Relaxed structures from a DFT study of these cases:
- an O vacancy with added N near the interface of amorphous HfO2 on amorphous InGa3Zn2O8
- an O vacancy near the interface of amorphous HfO2 on amorphous InGa3Zn2O8

They can include metastable forms and reference structures, such as a clean host or a free molecule. Learned potentials proposed many of the starting structures, and made any amorphous part.

A periodic cell (Ga30Hf40In10NO159Zn20, charge +1), relaxed in r2SCAN:
260
Lattice="11 0 0 0 11 0 0 0 25.96" pbc="T T T"
O 6.315 8.348 0.008
Ga 0.863 4.822 0.204
O 0.628 1.305 0.355
Ga 1.823 9.322 0.548
O 4.511 5.72 0.722
O 4.29 10.97 0.654
O 0.613 7.957 0.762
O 10.263 5.802 0.942
O 3.472 8.444 0.91
Zn 4.762 1.874 0.989
In 9.715 2.427 1.084
O 7.68 9.941 1.342
Zn 7.27 0.842 1.733
O 1.836 5.48 1.689
O 7.194 5.865 1.698
Zn 7.092 7.959 1.807
In 9.774 9.819 1.844
O 1.018 10.329 1.916
Ga 1.396 1.279 2.109
O 6.21 2.611 2.142
Zn 5.726 4.568 2.083
Ga 4.512 9.763 2.097
O 3.151 2.012 2.169
Ga 0.509 6.755 2.267
O 9.077 7.777 2.323
O 0.577 3.017 2.367
O 9.331 0.856 2.47
Ga 8.9 5.581 2.534
In 3.467 6.759 2.467
O 8.876 3.7 2.551
Zn 2.65 3.827 2.696
O 5.24 8.068 2.86
O 5.771 0.051 3.001
O 1.702 7.844 3.157
O 4.256 4.9 3.369
O 3.336 10.163 3.458
Zn 7.54 2.853 3.638
O 10.592 5.774 3.555
Zn 4.053 1.005 3.703
Ga 1.5 9.655 3.723
Ga 0.189 4.054 3.883
O 1.18 0.752 4.038
O 10.314 9.645 3.995
O 8.17 6.049 4.278
In 10.097 0.809 4.5
In 9.078 7.94 4.486
Ga 6.759 10.653 4.486
O 1.922 4.258 4.556
Ga 5.471 7.871 4.712
O 7.121 8.885 4.682
O 8.036 0.985 4.939
O 3.492 6.899 4.872
O 10.258 2.972 5.043
O 6.61 3.556 5.116
Ga 3.489 5.045 5.159
O 3.706 1.969 5.269
Ga 7.237 5.184 5.567
O 1.646 9.338 5.587
O 5.919 6.437 5.734
O 5.904 0.256 5.998
In 1.919 1.233 6
Ga 2.785 8.04 6.114
Zn 5.085 2.882 6.201
O 4.599 8.708 6.331
O 9.774 7.896 6.443
O 10.839 0.338 6.535
Zn 0.028 9.333 6.659
Ga 7.502 1.125 6.779
Ga 10.469 3.409 6.813
O 4.093 4.527 6.834
Ga 4.769 10.39 7.124
O 1.076 2.638 7.313
O 7.992 5.179 7.276
O 10.582 5.151 7.322
O 3.059 0.031 7.391
Zn 5.703 7.271 7.415
O 6.363 2.329 7.604
O 9.128 2.324 7.6
Ga 9.158 6.617 7.615
O 2.059 7.461 7.703
O 8.363 10.779 7.805
Ga 9.994 0.638 8.218
O 7.457 7.66 8.226
Zn 0.974 5.906 8.287
O 5.822 10.403 8.618
In 7.73 3.616 8.73
O 0.396 9.877 8.652
Ga 4.264 4.707 8.755
O 4.59 6.704 8.879
Ga 7.479 9.43 8.85
Ga 2.222 10.363 8.894
Zn 1.852 2.672 8.983
O 3.832 2.904 9.137
Zn 5.545 1.548 9.203
O 10.232 6.936 9.205
Ga 2.895 7.432 9.425
O 6.05 4.667 9.532
O 2.445 5.504 9.59
O 3.498 9.212 9.559
O 2 0.798 9.976
Ga 10.73 8.719 9.992
O 9.978 1.055 10.067
O 8.958 9.384 10.144
O 7.211 2.111 10.192
In 6.375 6.647 10.176
O 8.93 4.16 10.493
O 6.445 8.819 10.482
O 1.374 7.902 10.568
Ga 9.621 5.885 10.679
Ga 4.904 9.903 10.667
O 4.874 0.72 10.77
O 1.317 3.182 10.764
Ga 8.342 0.893 10.992
Zn 0.568 0.431 11.155
In 3.397 2.086 11.166
O 8.208 6.87 11.187
Ga 2.007 4.883 11.405
O 0.094 5.341 11.601
O 3.715 4.098 11.733
Ga 7.966 8.796 11.686
Zn 7.443 3.462 11.776
O 0.081 9.636 11.834
In 10.442 3.08 11.903
O 5.219 6.682 11.914
O 7.601 10.677 12.176
O 4.513 9.392 12.387
O 8.543 1.974 12.521
Ga 1.166 8.093 12.457
Ga 4.958 5.075 12.635
O 2.14 6.381 12.773
O 3.007 1.111 12.948
O 0.173 1.278 12.88
Zn 5.719 8.114 13.193
O 1.328 3.761 13.329
N 6.333 3.921 13.302
O 10.615 7.44 13.34
O 7.634 8.266 13.4
Zn 10.339 10.429 13.437
O 9.696 4.198 13.577
Zn 3.429 10.298 13.575
Hf 0.242 5.531 13.755
Hf 7.389 0.784 14.03
O 2.126 8.678 14.023
Hf 1.722 2.026 14.114
O 4.226 5.275 14.363
Zn 9.016 7.566 14.534
O 6.968 4.497 14.551
Hf 3.147 6.947 14.663
O 8.844 10.666 14.707
O 5.636 1.743 14.879
O 4.934 7.88 14.955
O 0.28 10.528 15.119
Hf 5.036 3.629 15.208
O 6.177 10.395 15.25
O 8.515 2.099 15.273
O 1.596 5.739 15.283
Hf 8.816 4.105 15.421
O 9.974 5.887 15.445
O 3.029 10.834 15.415
O 3.104 2.89 15.501
O 0.63 1.92 15.828
Hf 9.93 0.814 16.09
Hf 1.532 9.429 16.148
O 8.003 7.755 16.207
Hf 4.747 0.456 16.297
Hf 6.202 8.67 16.386
O 2.682 7.691 16.571
O 10.908 8.057 16.732
O 10.884 4.026 16.919
Hf 0.512 6.103 16.948
O 5.465 4.014 17.097
Hf 1.806 2.968 17.196
O 8.236 4.498 17.292
O 4.751 9.724 17.498
O 5.434 7.17 17.627
O 9.968 10.403 17.566
O 6.009 1.165 17.716
Hf 9.095 8.502 17.821
O 3.475 1.816 17.877
O 9.472 1.871 17.864
O 2.1 10.112 17.89
O 2.07 4.848 17.957
O 7.357 9.612 17.995
Hf 6.754 5.656 18.059
Hf 3.599 8.086 18.42
O 0.989 1.778 18.645
Hf 5.246 2.784 18.845
Hf 9.992 3.678 18.777
O 10.655 5.786 18.809
O 8.128 6.913 18.805
O 1.632 7.58 19.046
Hf 2.665 0.482 19.348
Hf 10.117 0.509 19.261
Hf 6.541 0.007 19.36
O 5.974 4.722 19.551
O 3.768 6.41 19.648
O 10.082 8.399 19.599
O 6.931 2.115 19.854
Hf 1.732 5.669 19.874
O 4.652 0.921 20.003
O 8.642 4.534 19.972
O 3.41 9.446 20.027
O 0.609 3.953 20.233
O 0.775 10.758 20.186
O 8.438 10.829 20.187
O 4.12 3.395 20.44
Hf 9.425 6.438 20.428
O 9.795 2.164 20.475
Hf 0.868 8.761 20.573
O 6.203 9.756 20.991
O 2.333 1.614 21.137
Hf 4.659 5.281 21.217
Hf 7.665 3.283 21.341
O 0.355 6.753 21.274
O 8.123 7.652 21.401
Hf 0.538 2.365 21.509
O 2.586 5.534 21.717
Hf 4.385 9.031 21.855
Hf 8.154 9.602 21.877
Hf 4.193 1.996 22.028
O 6.576 4.862 22.019
O 5.293 7.156 21.989
O 10.301 9.464 21.979
O 2.3 8.396 22.093
O 9.064 5.459 22.309
O 6.218 2.143 22.498
O 4.202 10.943 22.512
O 4.198 3.96 22.916
Hf 7.214 6.618 22.926
O 8.682 2.767 23.012
O 0.466 3.499 23.115
Hf 1.629 6.728 23.075
O 0.416 0.943 23.208
O 7.236 8.662 23.531
O 8.702 10.733 23.537
Hf 10.707 10.153 23.794
Hf 9.614 4.386 23.924
O 3.161 1.689 24.022
O 0.329 8.176 23.958
O 4.285 8.901 24.006
Hf 7.091 2.164 24.417
O 3.121 6.347 24.376
O 0.316 5.765 24.507
O 5.811 5.948 24.472
Hf 1.256 2.173 24.647
O 8.566 6.403 24.612
Hf 3.918 10.836 24.555
O 6.061 0.271 24.661
Hf 4.134 4.466 24.815
O 1.901 10.254 24.935
O 8.023 3.866 25.14
Hf 7.5 9.947 25.177
O 5.404 2.973 25.397
Hf 10.203 7.336 25.398
Hf 4.649 7.443 25.361
O 10.674 3.468 25.521
O 2.324 3.808 25.476
O 9.62 9.375 25.545
Zn 7.213 5.465 25.807
O 8.186 1.217 25.893

A periodic cell (Ga30Hf40In10NO159Zn20, net moment 1 μB), relaxed in r2SCAN:
260
Lattice="11 0 0 0 11 0 0 0 25.96" pbc="T T T"
O 6.313 8.382 0.013
Ga 0.881 4.839 0.202
O 0.629 1.315 0.364
Ga 1.828 9.341 0.558
O 4.528 5.737 0.737
O 4.298 10.981 0.66
O 0.572 8.022 0.809
O 3.47 8.454 0.915
Zn 4.778 1.883 0.992
O 10.288 5.826 0.95
In 9.727 2.442 1.087
O 7.705 9.956 1.337
Zn 7.288 0.852 1.73
O 1.846 5.503 1.686
O 7.189 5.864 1.723
Zn 7.094 7.97 1.799
In 9.791 9.818 1.839
O 1.037 10.355 1.931
Ga 1.399 1.292 2.118
O 6.233 2.614 2.142
Zn 5.729 4.567 2.106
Ga 4.517 9.773 2.098
O 3.157 2.02 2.166
Ga 0.519 6.768 2.275
O 9.051 7.777 2.345
O 0.589 3.033 2.366
O 9.342 0.868 2.473
In 3.477 6.767 2.465
O 8.905 3.726 2.56
Ga 8.899 5.613 2.553
Zn 2.637 3.832 2.691
O 5.246 8.078 2.86
O 5.777 0.058 2.99
O 1.713 7.86 3.161
O 4.242 4.895 3.367
O 3.346 10.168 3.47
Zn 7.57 2.863 3.641
O 10.597 5.796 3.563
Zn 4.055 1.01 3.702
Ga 1.505 9.672 3.728
Ga 0.161 4.062 3.876
O 10.304 9.655 3.99
O 1.173 0.768 4.051
O 8.185 6.052 4.318
In 10.086 0.806 4.513
O 1.895 4.263 4.55
In 9.068 7.956 4.503
Ga 6.759 10.673 4.482
Ga 5.473 7.887 4.712
O 7.116 8.905 4.689
O 8.022 1.013 4.938
O 3.485 6.899 4.857
O 10.232 2.974 5.03
O 6.584 3.596 5.067
Ga 3.459 5.049 5.144
O 3.679 2.003 5.242
Ga 7.227 5.192 5.596
O 1.617 9.339 5.583
O 5.918 6.46 5.742
O 5.873 0.279 5.971
In 1.896 1.296 6.002
Ga 2.761 8.041 6.085
Zn 5.066 2.914 6.153
O 4.57 8.719 6.303
O 9.743 7.92 6.463
O 10.83 0.364 6.561
Zn 0.012 9.352 6.68
Ga 7.47 1.16 6.787
Ga 10.414 3.427 6.802
O 4.062 4.547 6.814
Ga 4.733 10.404 7.081
O 1.05 2.707 7.298
O 7.955 5.165 7.319
O 10.54 5.183 7.251
O 3.031 0.059 7.37
Zn 5.658 7.29 7.418
O 6.3 2.371 7.548
O 9.092 2.344 7.595
Ga 9.112 6.623 7.613
O 2.032 7.466 7.672
O 8.34 10.771 7.753
Ga 9.934 0.668 8.231
Zn 0.941 5.915 8.21
O 7.419 7.666 8.225
O 5.777 10.372 8.575
Ga 4.224 4.705 8.723
O 0.391 9.851 8.652
In 7.665 3.595 8.814
Ga 7.456 9.45 8.83
O 4.54 6.72 8.873
Ga 2.192 10.39 8.873
Zn 1.775 2.691 8.993
Zn 5.506 1.499 9.138
O 3.764 2.915 9.121
O 10.209 6.92 9.195
Ga 2.847 7.445 9.403
O 5.978 4.679 9.508
O 2.378 5.513 9.541
O 3.447 9.223 9.545
O 7.255 1.869 9.904
O 1.953 0.818 9.962
Ga 10.709 8.713 9.991
O 9.987 1.036 10.078
O 8.934 9.363 10.117
In 6.344 6.651 10.162
O 6.417 8.839 10.476
O 8.882 4.17 10.555
O 1.343 7.872 10.577
Ga 4.861 9.9 10.649
O 4.829 0.714 10.729
Ga 9.592 5.89 10.663
O 1.218 3.209 10.761
Ga 8.32 0.97 10.999
In 3.36 2.081 11.133
Zn 0.548 0.411 11.171
O 8.172 6.864 11.187
Ga 1.896 4.941 11.331
O 0.031 5.358 11.65
O 3.521 4.087 11.734
Ga 7.935 8.842 11.672
O 0.046 9.605 11.835
O 5.16 6.637 11.883
In 10.473 3.05 12.009
O 7.657 10.721 12.201
Zn 7.852 3.94 12.299
O 4.468 9.365 12.359
O 8.511 2.06 12.511
Ga 4.844 5.002 12.538
Ga 1.131 8.084 12.472
O 2.07 6.364 12.785
O 2.986 1.098 12.909
O 0.173 1.224 12.918
N 6.233 3.95 13.223
Zn 5.668 8.066 13.157
O 1.105 3.695 13.447
O 10.581 7.453 13.398
O 7.575 8.272 13.363
Zn 10.311 10.425 13.445
O 9.428 4.368 13.58
Zn 3.425 10.29 13.57
Hf 0.162 5.533 13.812
Hf 7.399 0.85 14.049
O 2.112 8.673 14.023
Hf 1.785 1.995 14.184
O 4.212 5.278 14.326
Zn 8.975 7.611 14.504
Hf 3.124 6.934 14.649
O 8.824 10.708 14.724
O 5.678 1.86 14.892
O 4.898 7.907 14.934
O 0.252 10.484 15.13
Hf 5.214 3.793 15.244
O 6.149 10.469 15.217
O 8.546 2.171 15.286
O 1.579 5.732 15.282
O 3.005 10.892 15.384
O 3.151 2.904 15.491
O 9.993 5.881 15.562
Hf 8.815 4.179 15.685
O 6.982 4.954 15.656
O 0.691 1.857 15.879
Hf 9.942 0.821 16.099
O 8.023 7.869 16.145
Hf 1.527 9.416 16.152
Hf 4.726 0.553 16.279
Hf 6.183 8.718 16.345
O 2.674 7.657 16.571
O 10.945 8.052 16.77
O 10.966 4.01 16.96
Hf 0.599 6.121 17.014
Hf 1.873 2.969 17.206
O 5.269 3.968 17.233
O 4.725 9.751 17.434
O 9.952 10.376 17.549
O 5.469 7.183 17.593
O 6.038 1.151 17.711
O 8.421 4.285 17.654
Hf 9.079 8.472 17.808
O 3.506 1.755 17.865
O 9.548 1.826 17.878
Hf 6.762 5.555 17.858
O 2.099 10.09 17.892
O 2.144 4.848 17.978
O 7.334 9.576 18.012
Hf 3.648 8.07 18.397
O 1.053 1.77 18.671
O 8.183 6.8 18.704
Hf 10.063 3.631 18.831
Hf 5.273 2.761 18.883
O 10.733 5.745 18.864
O 1.677 7.546 19.041
Hf 2.699 0.457 19.344
Hf 10.169 0.453 19.254
Hf 6.567 10.993 19.353
O 6.115 4.687 19.526
O 3.841 6.4 19.635
O 10.102 8.38 19.588
O 6.98 2.071 19.858
Hf 1.789 5.637 19.901
O 4.678 0.915 20.015
O 3.476 9.421 20.006
O 8.848 4.487 20.203
O 0.825 10.72 20.195
O 8.47 10.797 20.164
O 0.736 3.919 20.294
Hf 9.443 6.445 20.433
O 9.88 2.089 20.474
O 4.153 3.413 20.455
Hf 0.894 8.726 20.554
O 6.224 9.776 21.006
O 2.377 1.574 21.149
Hf 4.736 5.304 21.188
Hf 7.642 3.282 21.319
O 0.392 6.742 21.285
O 8.086 7.664 21.345
Hf 0.586 2.333 21.517
O 2.665 5.579 21.734
Hf 4.415 9.036 21.852
Hf 8.175 9.603 21.86
Hf 4.209 1.999 22.041
O 6.626 4.887 22.034
O 5.318 7.171 22
O 10.315 9.444 21.977
O 2.321 8.415 22.087
O 9.119 5.637 22.433
O 6.226 2.136 22.517
O 4.228 10.946 22.524
O 4.235 3.969 22.919
O 8.697 2.809 22.979
Hf 7.257 6.651 22.953
O 0.477 3.486 23.13
Hf 1.66 6.747 23.074
O 0.45 0.936 23.226
O 7.263 8.681 23.528
O 8.721 10.75 23.524
Hf 10.72 10.154 23.784
Hf 9.649 4.388 23.909
O 3.18 1.699 24.031
O 0.371 8.192 23.974
O 4.297 8.904 24.012
Hf 7.107 2.186 24.416
O 3.129 6.354 24.4
O 0.337 5.779 24.51
O 5.821 5.958 24.482
Hf 3.936 10.839 24.559
O 6.081 0.289 24.678
Hf 1.273 2.181 24.661
O 8.535 6.487 24.709
Hf 4.154 4.478 24.807
O 1.923 10.271 24.949
O 8.046 3.891 25.123
Hf 7.523 9.963 25.171
O 5.429 2.989 25.406
Hf 10.221 7.343 25.398
Hf 4.66 7.45 25.368
O 10.691 3.488 25.533
O 2.344 3.816 25.483
O 9.634 9.395 25.534
Zn 7.221 5.468 25.828
O 8.209 1.242 25.889

A periodic cell (Ga30Hf40In10NO159Zn20, charge -1), relaxed in r2SCAN:
260
Lattice="11 0 0 0 11 0 0 0 25.96" pbc="T T T"
O 6.308 8.383 0.019
Ga 0.881 4.835 0.2
O 0.633 1.316 0.365
Ga 1.829 9.337 0.56
O 4.528 5.737 0.744
O 4.298 10.98 0.66
O 0.562 8.026 0.816
O 3.47 8.451 0.918
Zn 4.78 1.882 0.989
O 10.289 5.823 0.953
In 9.726 2.442 1.086
O 7.709 9.956 1.337
Zn 7.291 0.853 1.724
O 1.847 5.504 1.683
O 7.191 5.861 1.722
Zn 7.094 7.968 1.8
In 9.795 9.815 1.835
O 1.044 10.356 1.932
Ga 1.403 1.293 2.118
O 6.236 2.615 2.14
Zn 5.728 4.566 2.108
Ga 4.52 9.773 2.097
O 3.161 2.021 2.166
Ga 0.521 6.766 2.275
O 9.049 7.776 2.346
O 0.592 3.036 2.365
O 9.349 0.867 2.47
In 3.481 6.767 2.47
O 8.907 3.725 2.565
Ga 8.898 5.614 2.556
Zn 2.64 3.834 2.693
O 5.25 8.081 2.866
O 5.779 0.061 2.984
O 1.716 7.86 3.159
O 4.242 4.896 3.371
O 3.35 10.171 3.471
Zn 7.569 2.861 3.646
O 10.598 5.797 3.565
Zn 4.057 1.012 3.708
Ga 1.509 9.673 3.729
Ga 0.163 4.064 3.876
O 1.179 0.771 4.048
O 10.307 9.656 3.983
O 8.183 6.059 4.315
In 10.092 0.808 4.514
O 1.896 4.271 4.548
In 9.072 7.96 4.506
Ga 6.763 10.68 4.477
Ga 5.477 7.893 4.72
O 7.122 8.913 4.686
O 8.024 1.025 4.928
O 3.488 6.901 4.858
O 10.248 2.975 5.037
O 6.574 3.613 5.056
Ga 3.46 5.052 5.15
O 3.676 2.018 5.238
Ga 7.23 5.198 5.6
O 1.62 9.334 5.58
O 5.925 6.47 5.752
O 5.867 0.293 5.952
In 1.897 1.304 6.008
Ga 2.766 8.041 6.093
Zn 5.064 2.925 6.161
O 4.574 8.722 6.302
O 9.758 7.922 6.459
O 10.843 0.366 6.551
Zn 0.026 9.35 6.695
Ga 7.473 1.164 6.786
Ga 10.43 3.436 6.811
O 4.061 4.557 6.82
Ga 4.737 10.411 7.073
O 1.058 2.705 7.317
O 7.971 5.17 7.311
O 10.551 5.192 7.258
O 3.033 0.06 7.364
Zn 5.665 7.286 7.438
O 6.307 2.379 7.538
O 9.1 2.35 7.583
Ga 9.116 6.636 7.623
O 2.033 7.472 7.675
O 8.358 10.77 7.722
Ga 9.942 0.676 8.222
Zn 0.934 5.924 8.244
O 7.435 7.678 8.212
O 5.802 10.388 8.545
Ga 4.223 4.712 8.741
O 0.4 9.859 8.653
In 7.678 3.605 8.816
Ga 7.46 9.46 8.82
O 4.544 6.729 8.891
Ga 2.204 10.402 8.883
Zn 1.793 2.683 9.017
Zn 5.527 1.49 9.136
O 3.783 2.914 9.116
O 10.213 6.941 9.202
Ga 2.846 7.453 9.409
O 5.991 4.691 9.479
O 2.378 5.526 9.548
O 3.463 9.228 9.528
O 7.29 1.854 9.863
O 1.99 0.825 9.978
Ga 10.699 8.74 10.007
O 10.016 1.043 10.057
O 8.921 9.412 10.115
In 6.354 6.642 10.191
O 6.4 8.834 10.461
O 8.851 4.205 10.565
O 1.348 7.903 10.583
O 4.836 0.696 10.714
Ga 9.588 5.909 10.686
Ga 4.853 9.888 10.673
O 1.23 3.218 10.771
Ga 8.346 0.973 10.983
Zn 0.573 0.436 11.176
In 3.426 2.109 11.161
O 8.19 6.926 11.177
Ga 1.922 4.944 11.356
O 0.036 5.365 11.646
O 3.563 4.122 11.698
Ga 7.903 8.902 11.674
O 0.03 9.624 11.834
O 5.238 6.538 11.934
In 10.486 3.07 12.022
O 7.574 10.775 12.168
Zn 7.786 3.917 12.309
O 4.439 9.304 12.358
O 8.614 2.057 12.48
Ga 1.127 8.105 12.481
Ga 4.993 4.857 12.561
O 2.065 6.379 12.784
O 3.032 1.106 12.92
O 0.22 1.222 12.925
N 6.203 3.629 13.241
Zn 5.671 8.01 13.163
O 1.122 3.712 13.434
O 10.58 7.459 13.388
O 7.57 8.309 13.36
Zn 10.272 10.482 13.429
O 9.437 4.391 13.594
Zn 3.443 10.284 13.574
Hf 0.163 5.543 13.814
Hf 7.33 1.022 14.004
O 2.11 8.671 14.035
Hf 1.813 2.01 14.182
O 4.209 5.247 14.308
Zn 8.983 7.65 14.483
Hf 3.132 6.893 14.627
O 8.76 10.833 14.645
O 4.895 7.877 14.938
O 5.661 1.817 15.056
Hf 5.309 3.81 15.174
O 0.162 10.421 15.151
O 6.1 10.444 15.212
O 8.515 2.242 15.286
O 1.583 5.72 15.283
O 2.963 10.903 15.372
O 3.119 2.914 15.503
O 10.015 5.917 15.575
Hf 8.818 4.236 15.678
O 7 5.036 15.689
O 0.669 1.837 15.852
Hf 9.898 0.833 16.069
O 8.041 7.92 16.123
Hf 1.521 9.415 16.126
Hf 4.698 0.524 16.306
Hf 6.178 8.721 16.323
O 2.654 7.632 16.571
O 10.949 8.064 16.8
O 10.979 4.017 16.955
Hf 0.628 6.147 17.018
Hf 1.865 2.967 17.183
O 5.338 3.936 17.23
O 4.696 9.701 17.436
O 9.882 10.39 17.538
O 5.468 7.16 17.591
O 6.012 1.104 17.75
O 8.435 4.293 17.662
Hf 9.066 8.472 17.809
O 3.49 1.753 17.879
O 9.537 1.837 17.863
Hf 6.748 5.533 17.86
O 2.072 10.101 17.881
O 2.158 4.833 17.987
O 7.303 9.549 18.039
Hf 3.656 8.043 18.376
O 1.03 1.76 18.669
O 8.188 6.794 18.701
Hf 10.064 3.632 18.812
Hf 5.268 2.748 18.871
O 10.745 5.739 18.865
O 1.681 7.523 19.033
Hf 10.167 0.459 19.228
Hf 2.678 0.45 19.34
Hf 6.564 10.976 19.372
O 6.126 4.66 19.554
O 3.849 6.383 19.641
O 10.11 8.378 19.589
O 6.973 2.057 19.86
Hf 1.794 5.617 19.899
O 4.659 0.901 20.037
O 3.45 9.4 20.005
O 8.86 4.486 20.211
O 0.809 10.714 20.197
O 8.474 10.788 20.17
O 0.735 3.91 20.304
Hf 9.448 6.446 20.421
O 9.864 2.084 20.465
O 4.142 3.406 20.451
Hf 0.908 8.717 20.535
O 6.22 9.764 21.027
O 2.361 1.565 21.154
Hf 4.74 5.29 21.187
Hf 7.634 3.284 21.298
O 0.397 6.74 21.284
O 8.084 7.659 21.344
Hf 0.568 2.321 21.508
O 2.667 5.572 21.739
Hf 4.405 9.024 21.845
Hf 8.183 9.597 21.86
Hf 4.203 1.984 22.022
O 5.316 7.165 22.005
O 10.316 9.43 21.985
O 6.628 4.882 22.05
O 2.316 8.411 22.096
O 9.125 5.645 22.44
O 6.219 2.13 22.514
O 4.215 10.933 22.525
O 4.233 3.957 22.919
O 8.69 2.809 22.967
Hf 7.259 6.649 22.951
O 0.469 3.475 23.129
Hf 1.656 6.742 23.068
O 0.446 0.929 23.231
O 7.27 8.676 23.535
O 8.721 10.748 23.525
Hf 10.72 10.145 23.783
Hf 9.649 4.379 23.898
O 3.177 1.69 24.034
O 0.373 8.186 23.984
O 4.297 8.897 24.013
Hf 7.105 2.184 24.403
O 3.127 6.349 24.403
O 0.336 5.772 24.511
O 5.818 5.954 24.487
Hf 3.935 10.833 24.556
O 6.081 0.285 24.675
Hf 1.273 2.176 24.656
O 8.528 6.49 24.718
Hf 4.153 4.474 24.798
O 1.924 10.264 24.951
O 8.047 3.886 25.117
Hf 7.524 9.959 25.17
O 5.43 2.988 25.404
Hf 10.219 7.336 25.399
Hf 4.659 7.444 25.368
O 10.688 3.486 25.532
O 2.344 3.812 25.481
O 9.633 9.391 25.535
Zn 7.22 5.459 25.827
O 8.207 1.243 25.886
